Relaxed structures from a DFT study of Hf on Cu's site at the 1/2⟨110⟩ edge dislocation in Cu (Fm-3m)

They can include metastable forms and reference structures, such as a clean host or a free molecule. Learned potentials proposed many of the starting structures, and made any amorphous part.

The defect in the dipole's cell (Cu743Hf), relaxed in PBEsol with the first 500 atoms held:
744
Lattice="39.2928 0 0 0.0652 24.6673 2.1821 0 0 8.7284" pbc="T T T"
Cu 5.089 1.185 0.643
Cu 7.713 1.241 0.63
Cu 12.999 1.242 0.629
Cu 15.63 1.194 0.639
Cu 10.354 1.254 0.627
Cu 18.799 7.198 0.646
Cu 26.096 0.787 0.714
Cu 28.706 0.751 0.716
Cu 31.32 0.75 0.717
Cu 33.928 0.782 0.716
Cu 23.487 0.863 0.704
Cu 36.534 0.855 0.705
Cu 20.872 0.974 0.684
Cu 39.145 0.963 0.687
Cu 2.47 1.083 0.664
Cu 18.251 1.096 0.66
Cu 4.413 7.314 0.707
Cu 16.393 7.328 0.745
Cu 6.801 7.376 0.841
Cu 14.007 7.36 0.882
Cu 9.194 7.347 0.952
Cu 11.606 7.337 0.968
Cu 11.69 3.262 1.247
Cu 1.09 3.043 1.344
Cu 19.637 3.057 1.338
Cu 3.714 3.163 1.313
Cu 6.355 3.248 1.277
Cu 14.358 3.248 1.267
Cu 17.007 3.177 1.303
Cu 9.016 3.266 1.251
Cu 35.009 8.998 1.342
Cu 27.433 2.8 1.384
Cu 30.016 2.782 1.385
Cu 32.599 2.797 1.386
Cu 35.184 2.846 1.381
Cu 22.25 2.94 1.364
Cu 24.846 2.852 1.379
Cu 37.776 2.931 1.367
Cu 37.483 9.075 1.36
Cu 0.648 9.191 1.385
Cu 3.089 9.328 1.43
Cu 37.361 15.303 1.44
Cu 5.526 9.432 1.498
Cu 15.269 9.433 1.52
Cu 0.508 15.44 1.487
Cu 2.964 15.559 1.514
Cu 5.437 15.64 1.531
Cu 7.921 15.679 1.546
Cu 12.893 15.679 1.548
Cu 10.399 9.442 1.607
Cu 12.832 9.444 1.587
Cu 7.966 9.455 1.571
Cu 10.407 15.689 1.554
Cu 10.356 5.27 1.825
Cu 13.034 5.269 1.841
Cu 4.961 5.233 1.935
Cu 15.742 5.24 1.909
Cu 7.671 5.276 1.856
Cu 21.044 5.02 2.031
Cu 38.989 5.01 2.039
Cu 2.3 5.124 2.001
Cu 18.425 5.138 1.986
Cu 28.745 4.833 2.072
Cu 31.298 4.831 2.073
Cu 23.625 4.925 2.056
Cu 26.189 4.862 2.068
Cu 33.853 4.858 2.071
Cu 36.414 4.918 2.061
Cu 36.209 11.102 2.103
Cu 38.665 11.208 2.132
Cu 1.818 11.341 2.164
Cu 4.266 11.46 2.203
Cu 6.72 11.522 2.248
Cu 36.041 17.319 2.158
Cu 38.456 17.451 2.243
Cu 32.718 23.4 2.246
Cu 35.344 23.451 2.234
Cu 37.963 23.549 2.213
Cu 1.288 23.669 2.191
Cu 19.561 23.681 2.189
Cu 3.9 23.779 2.171
Cu 16.947 23.789 2.17
Cu 6.506 23.856 2.16
Cu 9.114 23.892 2.158
Cu 11.727 23.894 2.159
Cu 14.338 23.862 2.16
Cu 9.175 11.532 2.286
Cu 11.625 11.528 2.291
Cu 14.078 11.518 2.26
Cu 1.626 17.575 2.27
Cu 4.123 17.67 2.273
Cu 6.636 17.729 2.274
Cu 14.188 17.732 2.275
Cu 9.154 17.755 2.276
Cu 11.671 17.755 2.277
Cu 3.779 1.138 2.835
Cu 6.399 1.22 2.817
Cu 14.316 1.224 2.814
Cu 16.941 1.15 2.831
Cu 9.031 1.251 2.81
Cu 11.678 1.251 2.809
Cu 32.547 6.896 2.782
Cu 35.064 6.934 2.784
Cu 37.572 7.008 2.784
Cu 0.765 7.115 2.794
Cu 3.209 7.248 2.841
Cu 30.013 0.746 2.898
Cu 24.791 0.82 2.893
Cu 27.4 0.765 2.898
Cu 32.625 0.761 2.899
Cu 35.231 0.814 2.894
Cu 22.18 0.915 2.877
Cu 37.838 0.906 2.879
Cu 1.16 1.023 2.858
Cu 19.562 1.036 2.854
Cu 17.591 7.269 2.869
Cu 37.408 13.226 2.871
Cu 0.561 13.357 2.907
Cu 3.01 13.484 2.937
Cu 5.608 7.36 2.953
Cu 15.2 7.36 2.996
Cu 5.47 13.57 2.965
Cu 7.936 13.607 2.993
Cu 10.403 13.612 3.007
Cu 12.869 13.604 2.997
Cu 0.148 19.567 3.039
Cu 2.738 19.674 3.008
Cu 5.306 19.753 2.991
Cu 7.864 19.8 2.985
Cu 10.417 19.815 2.985
Cu 12.971 19.803 2.987
Cu 15.529 19.76 2.993
Cu 12.81 7.347 3.118
Cu 7.995 7.365 3.088
Cu 36.807 19.45 3.092
Cu 10.399 7.336 3.155
Cu 7.683 3.263 3.444
Cu 10.353 3.264 3.428
Cu 13.026 3.259 3.437
Cu 20.946 2.996 3.534
Cu 39.077 2.984 3.539
Cu 2.4 3.104 3.512
Cu 18.324 3.12 3.504
Cu 5.032 3.214 3.477
Cu 15.685 3.222 3.467
Cu 33.767 8.975 3.517
Cu 36.248 9.031 3.533
Cu 26.14 2.821 3.565
Cu 28.725 2.787 3.567
Cu 31.308 2.786 3.568
Cu 33.891 2.817 3.567
Cu 23.549 2.892 3.555
Cu 36.479 2.884 3.558
Cu 38.715 9.129 3.553
Cu 1.87 9.259 3.587
Cu 4.307 9.389 3.643
Cu 36.143 15.245 3.589
Cu 38.58 15.371 3.648
Cu 14.05 9.445 3.74
Cu 16.489 9.4 3.664
Cu 6.747 9.452 3.719
Cu 1.733 15.503 3.684
Cu 4.199 15.605 3.705
Cu 6.678 15.664 3.721
Cu 9.164 15.687 3.733
Cu 11.65 15.686 3.735
Cu 14.135 15.665 3.723
Cu 38.032 21.527 3.731
Cu 1.356 21.648 3.703
Cu 3.956 21.751 3.683
Cu 6.545 21.821 3.673
Cu 14.296 21.827 3.674
Cu 16.885 21.76 3.683
Cu 9.128 21.856 3.671
Cu 11.711 21.858 3.672
Cu 9.183 9.448 3.778
Cu 11.615 9.441 3.786
Cu 35.399 21.422 3.766
Cu 9.018 5.274 4.016
Cu 11.693 5.269 4.009
Cu 17.093 5.196 4.133
Cu 6.315 5.265 4.074
Cu 14.385 5.262 4.051
Cu 24.909 4.889 4.246
Cu 35.132 4.884 4.25
Cu 22.338 4.968 4.228
Cu 37.699 4.961 4.234
Cu 0.993 5.065 4.204
Cu 19.741 5.077 4.194
Cu 3.622 5.183 4.154
Cu 27.468 4.844 4.253
Cu 30.021 4.828 4.255
Cu 32.575 4.841 4.255
Cu 34.978 11.068 4.271
Cu 37.438 11.149 4.3
Cu 0.595 11.273 4.329
Cu 5.203 23.822 4.347
Cu 15.642 23.831 4.346
Cu 7.809 23.879 4.34
Cu 10.42 23.897 4.341
Cu 13.033 23.882 4.341
Cu 3.041 11.406 4.365
Cu 5.492 11.499 4.407
Cu 15.305 11.501 4.418
Cu 37.243 17.382 4.391
Cu 0.389 17.517 4.444
Cu 31.399 23.391 4.43
Cu 34.033 23.419 4.424
Cu 36.653 23.495 4.406
Cu 39.272 23.609 4.384
Cu 2.595 23.727 4.363
Cu 18.253 23.739 4.361
Cu 7.948 11.531 4.452
Cu 10.4 11.53 4.475
Cu 12.851 11.526 4.461
Cu 2.872 17.626 4.455
Cu 5.379 17.704 4.455
Cu 7.895 17.745 4.457
Cu 12.93 17.747 4.459
Cu 10.413 17.758 4.459
Cu 20.872 0.974 5.048
Cu 2.47 1.083 5.029
Cu 18.251 1.096 5.024
Cu 5.089 1.185 5.007
Cu 7.713 1.241 4.994
Cu 12.999 1.242 4.993
Cu 15.63 1.194 5.003
Cu 10.354 1.254 4.991
Cu 31.288 6.888 4.963
Cu 33.806 6.911 4.966
Cu 36.32 6.966 4.966
Cu 38.819 7.058 4.969
Cu 1.993 7.179 4.992
Cu 18.799 7.198 5.011
Cu 36.183 13.174 5.033
Cu 26.096 0.787 5.079
Cu 28.706 0.751 5.08
Cu 31.32 0.75 5.081
Cu 33.928 0.782 5.08
Cu 23.487 0.863 5.068
Cu 36.534 0.855 5.07
Cu 39.145 0.963 5.051
Cu 4.413 7.314 5.071
Cu 16.393 7.328 5.109
Cu 38.631 13.289 5.072
Cu 1.784 13.423 5.105
Cu 4.239 13.533 5.133
Cu 6.801 7.376 5.206
Cu 14.007 7.36 5.246
Cu 6.703 13.594 5.162
Cu 9.17 13.612 5.185
Cu 11.636 13.61 5.187
Cu 14.101 13.593 5.167
Cu 38.132 19.508 5.243
Cu 1.447 19.623 5.204
Cu 4.023 19.717 5.18
Cu 6.586 19.781 5.169
Cu 9.141 19.811 5.166
Cu 11.694 19.812 5.167
Cu 14.249 19.785 5.171
Cu 9.194 7.347 5.316
Cu 11.606 7.337 5.332
Cu 35.464 19.403 5.313
Cu 6.355 3.248 5.641
Cu 14.358 3.248 5.632
Cu 9.016 3.266 5.615
Cu 11.69 3.262 5.612
Cu 27.433 2.8 5.749
Cu 35.184 2.846 5.746
Cu 22.25 2.94 5.728
Cu 24.846 2.852 5.743
Cu 37.776 2.931 5.731
Cu 1.09 3.043 5.708
Cu 19.637 3.057 5.702
Cu 3.714 3.163 5.677
Cu 17.007 3.177 5.668
Cu 35.009 8.998 5.707
Cu 37.483 9.075 5.724
Cu 30.016 2.782 5.75
Cu 32.599 2.797 5.75
Cu 0.648 9.191 5.75
Cu 3.089 9.328 5.794
Cu 37.361 15.303 5.804
Cu 5.526 9.432 5.862
Cu 15.269 9.433 5.884
Cu 7.966 9.455 5.936
Cu 0.508 15.44 5.851
Cu 2.964 15.559 5.878
Cu 5.437 15.64 5.896
Cu 7.921 15.679 5.91
Cu 10.407 15.689 5.918
Cu 12.893 15.679 5.912
Cu 36.717 21.469 5.93
Cu 39.343 21.589 5.898
Cu 2.658 21.703 5.874
Cu 5.251 21.791 5.859
Cu 7.837 21.843 5.854
Cu 13.003 21.847 5.855
Cu 15.589 21.798 5.86
Cu 10.42 21.861 5.854
Cu 10.399 9.442 5.971
Cu 12.832 9.444 5.951
Cu 34.075 21.391 5.966
Cu 7.671 5.276 6.22
Cu 10.356 5.27 6.189
Cu 13.034 5.268 6.205
Cu 18.425 5.138 6.35
Cu 4.961 5.233 6.299
Cu 15.742 5.24 6.273
Cu 28.745 4.833 6.436
Cu 31.298 4.831 6.437
Cu 23.625 4.925 6.421
Cu 26.189 4.862 6.432
Cu 33.853 4.858 6.435
Cu 36.414 4.918 6.425
Cu 21.044 5.02 6.395
Cu 38.989 5.01 6.403
Cu 2.3 5.124 6.365
Cu 36.209 11.102 6.468
Cu 38.665 11.208 6.496
Cu 1.818 11.341 6.528
Cu 36.041 17.319 6.522
Cu 3.9 23.779 6.536
Cu 16.947 23.789 6.534
Cu 6.506 23.856 6.524
Cu 9.114 23.892 6.523
Cu 11.727 23.894 6.523
Cu 14.338 23.862 6.525
Cu 4.266 11.46 6.567
Cu 6.72 11.522 6.612
Cu 9.175 11.532 6.65
Cu 14.078 11.518 6.624
Cu 38.456 17.451 6.607
Cu 1.626 17.575 6.634
Cu 4.123 17.67 6.637
Cu 6.636 17.729 6.638
Cu 14.188 17.732 6.639
Cu 9.154 17.755 6.641
Cu 11.671 17.755 6.642
Cu 32.718 23.4 6.61
Cu 35.344 23.451 6.598
Cu 37.963 23.549 6.577
Cu 1.288 23.669 6.555
Cu 19.561 23.681 6.553
Cu 11.625 11.528 6.655
Cu 32.547 6.896 7.146
Cu 35.064 6.934 7.148
Cu 37.572 7.008 7.148
Cu 22.18 0.915 7.241
Cu 37.838 0.906 7.243
Cu 1.16 1.023 7.222
Cu 19.562 1.036 7.218
Cu 3.779 1.138 7.199
Cu 6.399 1.22 7.181
Cu 14.316 1.224 7.178
Cu 16.941 1.15 7.195
Cu 9.031 1.251 7.173
Cu 11.678 1.251 7.173
Cu 0.765 7.115 7.157
Cu 3.209 7.248 7.204
Cu 17.591 7.269 7.233
Cu 37.408 13.226 7.235
Cu 30.013 0.746 7.262
Cu 24.791 0.82 7.256
Cu 27.4 0.765 7.262
Cu 32.625 0.761 7.263
Cu 35.231 0.814 7.258
Cu 5.608 7.36 7.316
Cu 0.561 13.357 7.271
Cu 3.01 13.484 7.302
Cu 5.47 13.57 7.33
Cu 7.864 19.8 7.349
Cu 10.417 19.815 7.349
Cu 15.2 7.36 7.36
Cu 7.936 13.607 7.357
Cu 10.403 13.612 7.371
Cu 12.869 13.604 7.362
Cu 0.148 19.567 7.403
Cu 2.738 19.674 7.372
Cu 5.306 19.753 7.355
Cu 12.971 19.803 7.351
Cu 15.529 19.76 7.357
Cu 10.399 7.336 7.519
Cu 12.809 7.347 7.482
Cu 7.995 7.365 7.452
Cu 36.807 19.45 7.456
Cu 5.032 3.214 7.841
Cu 15.685 3.222 7.83
Cu 7.683 3.263 7.808
Cu 10.353 3.264 7.792
Cu 13.026 3.259 7.801
Cu 26.14 2.821 7.929
Cu 28.725 2.787 7.931
Cu 31.308 2.786 7.932
Cu 33.891 2.817 7.931
Cu 23.549 2.892 7.919
Cu 36.479 2.884 7.921
Cu 20.946 2.996 7.898
Cu 39.077 2.984 7.902
Cu 2.4 3.104 7.875
Cu 18.324 3.12 7.868
Cu 33.767 8.975 7.881
Cu 36.248 9.031 7.896
Cu 38.715 9.129 7.917
Cu 1.87 9.259 7.951
Cu 4.307 9.389 8.007
Cu 16.489 9.4 8.028
Cu 36.143 15.245 7.954
Cu 38.58 15.371 8.013
Cu 1.733 15.503 8.049
Cu 3.956 21.751 8.048
Cu 6.545 21.821 8.037
Cu 14.296 21.827 8.038
Cu 16.885 21.76 8.048
Cu 9.128 21.856 8.036
Cu 11.711 21.858 8.036
Cu 9.183 9.448 8.142
Cu 14.05 9.445 8.104
Cu 6.747 9.452 8.083
Cu 4.199 15.605 8.07
Cu 6.678 15.664 8.086
Cu 9.164 15.687 8.098
Cu 11.65 15.686 8.099
Cu 14.135 15.665 8.088
Cu 35.399 21.422 8.13
Cu 38.032 21.527 8.095
Cu 1.356 21.648 8.067
Cu 11.615 9.441 8.15
Cu 6.315 5.265 8.438
Cu 9.018 5.274 8.38
Cu 11.693 5.269 8.373
Cu 14.385 5.262 8.414
Cu 3.622 5.183 8.518
Cu 17.093 5.196 8.497
Cu 27.468 4.844 8.616
Cu 30.021 4.828 8.618
Cu 32.575 4.841 8.619
Cu 24.909 4.889 8.609
Cu 35.132 4.884 8.613
Cu 22.338 4.968 8.592
Cu 37.699 4.961 8.597
Cu 0.993 5.065 8.568
Cu 19.741 5.077 8.558
Cu 34.978 11.068 8.635
Cu 37.438 11.149 8.663
Cu 0.595 11.273 8.693
Cu 3.041 11.406 8.729
Cu 39.272 23.609 8.749
Cu 2.595 23.727 8.727
Cu 18.253 23.739 8.725
Cu 5.203 23.822 8.711
Cu 15.642 23.831 8.711
Cu 7.809 23.879 8.705
Cu 10.42 23.897 8.706
Cu 13.033 23.882 8.706
Cu 5.492 11.499 8.771
Cu 7.948 11.531 8.816
Cu 10.4 11.53 8.839
Cu 12.851 11.526 8.825
Cu 15.305 11.501 8.782
Cu 37.243 17.382 8.756
Cu 0.389 17.517 8.809
Cu 2.872 17.626 8.82
Cu 5.379 17.704 8.82
Cu 7.895 17.745 8.822
Cu 12.93 17.747 8.823
Cu 10.413 17.758 8.824
Cu 31.399 23.391 8.795
Cu 34.033 23.419 8.789
Cu 36.653 23.495 8.771
Cu 31.288 6.888 9.327
Cu 33.806 6.911 9.329
Cu 36.32 6.966 9.33
Cu 38.819 7.058 9.332
Cu 1.993 7.179 9.356
Cu 36.183 13.174 9.398
Cu 38.631 13.289 9.437
Cu 1.784 13.423 9.47
Cu 4.239 13.533 9.498
Cu 6.703 13.594 9.527
Cu 9.17 13.612 9.549
Cu 14.101 13.593 9.532
Cu 4.023 19.717 9.545
Cu 6.586 19.781 9.534
Cu 9.141 19.811 9.531
Cu 11.694 19.812 9.532
Cu 14.249 19.785 9.536
Cu 11.636 13.61 9.552
Cu 38.132 19.508 9.608
Cu 1.447 19.623 9.568
Cu 35.464 19.403 9.677
Cu 2.658 21.703 10.239
Cu 5.251 21.791 10.224
Cu 7.837 21.843 10.218
Cu 13.003 21.847 10.22
Cu 15.589 21.798 10.224
Cu 10.42 21.861 10.219
Cu 34.075 21.391 10.331
Cu 36.717 21.469 10.295
Cu 39.343 21.589 10.263
Cu 27.554 8.956 1.332
Cu 30.039 8.953 1.322
Cu 32.525 8.961 1.328
Cu 25.07 8.986 1.351
Cu 22.597 9.071 1.369
Cu 20.145 9.203 1.396
Cu 17.707 9.344 1.447
Hf 25.169 15.236 1.358
Cu 34.935 15.207 1.371
Cu 22.627 15.315 1.441
Cu 20.225 15.451 1.48
Cu 15.36 15.644 1.531
Cu 17.811 15.569 1.51
Cu 28.864 17.311 1.909
Cu 31.269 17.303 1.916
Cu 33.659 17.272 2.022
Cu 26.474 17.382 2.004
Cu 26.348 11.028 2.085
Cu 28.812 11.034 2.054
Cu 31.278 11.03 2.054
Cu 33.745 11.045 2.074
Cu 23.879 11.081 2.115
Cu 21.428 11.217 2.135
Cu 24.011 17.434 2.142
Cu 18.98 11.354 2.168
Cu 16.532 11.467 2.21
Cu 21.612 17.462 2.233
Cu 27.439 23.413 2.246
Cu 24.804 23.466 2.234
Cu 22.179 23.562 2.213
Cu 19.172 17.589 2.267
Cu 16.69 17.681 2.275
Cu 30.084 23.395 2.25
Cu 24.998 6.932 2.787
Cu 27.513 6.896 2.784
Cu 30.03 6.885 2.78
Cu 22.494 7.013 2.79
Cu 20.019 7.128 2.805
Cu 27.593 13.126 2.778
Cu 30.052 13.114 2.764
Cu 32.507 13.111 2.783
Cu 34.959 13.138 2.828
Cu 25.14 13.078 2.873
Cu 22.693 13.239 2.864
Cu 20.238 13.366 2.901
Cu 17.785 13.492 2.934
Cu 15.33 13.571 2.969
Cu 18.1 19.688 3.014
Cu 23.326 19.522 3.135
Cu 20.696 19.583 3.052
Cu 26.04 19.43 3.198
Cu 28.735 19.38 3.221
Cu 31.414 19.373 3.223
Cu 34.11 19.377 3.173
Cu 23.833 9.028 3.544
Cu 26.311 8.972 3.525
Cu 28.795 8.957 3.506
Cu 31.281 8.956 3.505
Cu 28.861 15.207 3.453
Cu 31.282 15.198 3.463
Cu 33.71 15.191 3.513
Cu 21.37 9.139 3.562
Cu 18.926 9.276 3.599
Cu 26.435 15.193 3.585
Cu 23.912 15.262 3.639
Cu 21.479 15.385 3.636
Cu 19.052 15.515 3.683
Cu 16.601 15.613 3.703
Cu 22.094 21.56 3.745
Cu 19.487 21.661 3.706
Cu 27.416 21.401 3.801
Cu 30.081 21.382 3.812
Cu 32.749 21.381 3.799
Cu 24.75 21.453 3.778
Cu 27.65 17.298 4.128
Cu 30.062 17.313 4.084
Cu 32.465 17.285 4.142
Cu 27.578 11.04 4.247
Cu 30.043 11.033 4.231
Cu 32.512 11.034 4.242
Cu 25.245 17.294 4.22
Cu 25.113 11.041 4.304
Cu 22.655 11.158 4.305
Cu 20.204 11.286 4.33
Cu 34.85 17.279 4.275
Cu 17.756 11.417 4.368
Cu 22.835 17.407 4.364
Cu 20.405 17.53 4.439
Cu 26.121 23.437 4.42
Cu 28.759 23.399 4.43
Cu 23.491 23.512 4.407
Cu 20.864 23.628 4.388
Cu 17.937 17.64 4.457
Cu 15.439 17.711 4.458
Cu 28.828 13.116 4.949
Cu 31.279 13.111 4.948
Cu 26.255 6.912 4.966
Cu 28.772 6.888 4.962
Cu 23.744 6.969 4.969
Cu 21.252 7.067 4.974
Cu 26.373 13.117 5.009
Cu 33.731 13.118 4.986
Cu 23.91 13.176 5.049
Cu 21.457 13.294 5.065
Cu 19.011 13.431 5.097
Cu 16.56 13.538 5.133
Cu 19.389 19.638 5.214
Cu 16.811 19.73 5.184
Cu 24.7 19.415 5.334
Cu 22.005 19.523 5.266
Cu 27.409 19.386 5.385
Cu 30.079 19.377 5.41
Cu 32.756 19.369 5.388
Cu 30.067 15.204 5.632
Cu 25.071 8.987 5.723
Cu 27.554 8.962 5.695
Cu 30.039 8.955 5.684
Cu 32.526 8.96 5.691
Cu 22.599 9.079 5.732
Cu 25.177 15.217 5.721
Cu 27.658 15.2 5.67
Cu 32.494 15.19 5.662
Cu 34.927 15.207 5.734
Cu 20.144 9.204 5.758
Cu 17.706 9.342 5.81
Cu 22.688 15.31 5.78
Cu 20.275 15.447 5.843
Cu 15.369 15.644 5.896
Cu 17.83 15.568 5.873
Cu 23.427 21.48 5.934
Cu 20.794 21.599 5.907
Cu 18.183 21.715 5.877
Cu 26.082 21.418 5.958
Cu 28.747 21.389 5.989
Cu 31.415 21.379 5.991
Cu 26.439 17.304 6.341
Cu 28.847 17.308 6.274
Cu 31.262 17.302 6.283
Cu 28.816 11.031 6.417
Cu 31.282 11.028 6.414
Cu 33.747 11.045 6.438
Cu 33.656 17.27 6.385
Cu 26.348 11.048 6.452
Cu 23.881 11.105 6.48
Cu 21.422 11.211 6.497
Cu 18.976 11.351 6.529
Cu 24.041 17.323 6.464
Cu 16.53 11.466 6.574
Cu 21.635 17.454 6.593
Cu 19.182 17.587 6.633
Cu 16.693 17.68 6.638
Cu 27.437 23.412 6.609
Cu 30.08 23.393 6.613
Cu 24.804 23.46 6.597
Cu 22.181 23.559 6.579
Cu 27.513 6.893 7.146
Cu 30.033 6.88 7.142
Cu 27.613 13.11 7.147
Cu 30.062 13.109 7.125
Cu 32.508 13.11 7.146
Cu 24.998 6.929 7.153
Cu 22.494 7.01 7.152
Cu 20.016 7.122 7.166
Cu 25.142 13.147 7.21
Cu 34.96 13.138 7.191
Cu 22.671 13.218 7.227
Cu 20.226 13.36 7.262
Cu 17.783 13.49 7.297
Cu 15.329 13.571 7.331
Cu 20.701 19.574 7.418
Cu 18.099 19.686 7.38
Cu 26.08 19.432 7.524
Cu 34.111 19.376 7.536
Cu 23.357 19.45 7.475
Cu 28.747 19.379 7.584
Cu 31.415 19.371 7.589
Cu 26.434 15.212 7.808
Cu 28.866 15.199 7.827
Cu 31.283 15.196 7.817
Cu 28.804 8.94 7.866
Cu 23.831 9.024 7.903
Cu 26.313 8.967 7.885
Cu 31.283 8.954 7.868
Cu 21.36 9.119 7.921
Cu 23.913 15.25 7.86
Cu 33.71 15.189 7.878
Cu 18.923 9.274 7.963
Cu 21.484 15.368 8.005
Cu 19.053 15.511 8.036
Cu 16.602 15.611 8.067
Cu 24.752 21.44 8.13
Cu 22.115 21.53 8.099
Cu 19.49 21.657 8.07
Cu 27.42 21.408 8.162
Cu 30.082 21.384 8.175
Cu 32.749 21.38 8.162
Cu 30.055 17.31 8.445
Cu 27.637 17.301 8.489
Cu 32.464 17.283 8.505
Cu 25.113 11.042 8.641
Cu 27.598 11 8.603
Cu 30.052 11.026 8.595
Cu 32.514 11.034 8.607
Cu 34.849 17.279 8.638
Cu 25.239 17.381 8.555
Cu 22.633 11.112 8.659
Cu 20.197 11.279 8.695
Cu 17.755 11.416 8.733
Cu 22.849 17.363 8.733
Cu 20.872 23.617 8.747
Cu 20.416 17.522 8.799
Cu 17.939 17.637 8.818
Cu 15.44 17.711 8.821
Cu 26.118 23.433 8.786
Cu 28.76 23.401 8.796
Cu 23.492 23.506 8.769
Cu 26.255 6.908 9.331
Cu 28.772 6.886 9.328
Cu 23.743 6.966 9.333
Cu 21.251 7.063 9.34
Cu 26.405 13.052 9.332
Cu 28.845 13.105 9.31
Cu 31.286 13.109 9.315
Cu 33.733 13.117 9.35
Cu 23.878 13.1 9.378
Cu 21.445 13.284 9.426
Cu 19.006 13.43 9.464
Cu 16.558 13.538 9.496
Cu 16.813 19.728 9.549
Cu 22.025 19.51 9.624
Cu 19.397 19.634 9.575
Cu 27.418 19.415 9.739
Cu 24.71 19.457 9.694
Cu 30.077 19.377 9.775
Cu 32.757 19.368 9.751
Cu 27.709 15.204 10.014
Cu 30.112 15.202 9.997
Cu 32.512 15.19 10.028
Cu 18.186 21.714 10.238
Cu 26.085 21.424 10.335
Cu 23.426 21.491 10.3
Cu 20.798 21.597 10.264
Cu 28.754 21.397 10.358
Cu 31.416 21.379 10.354
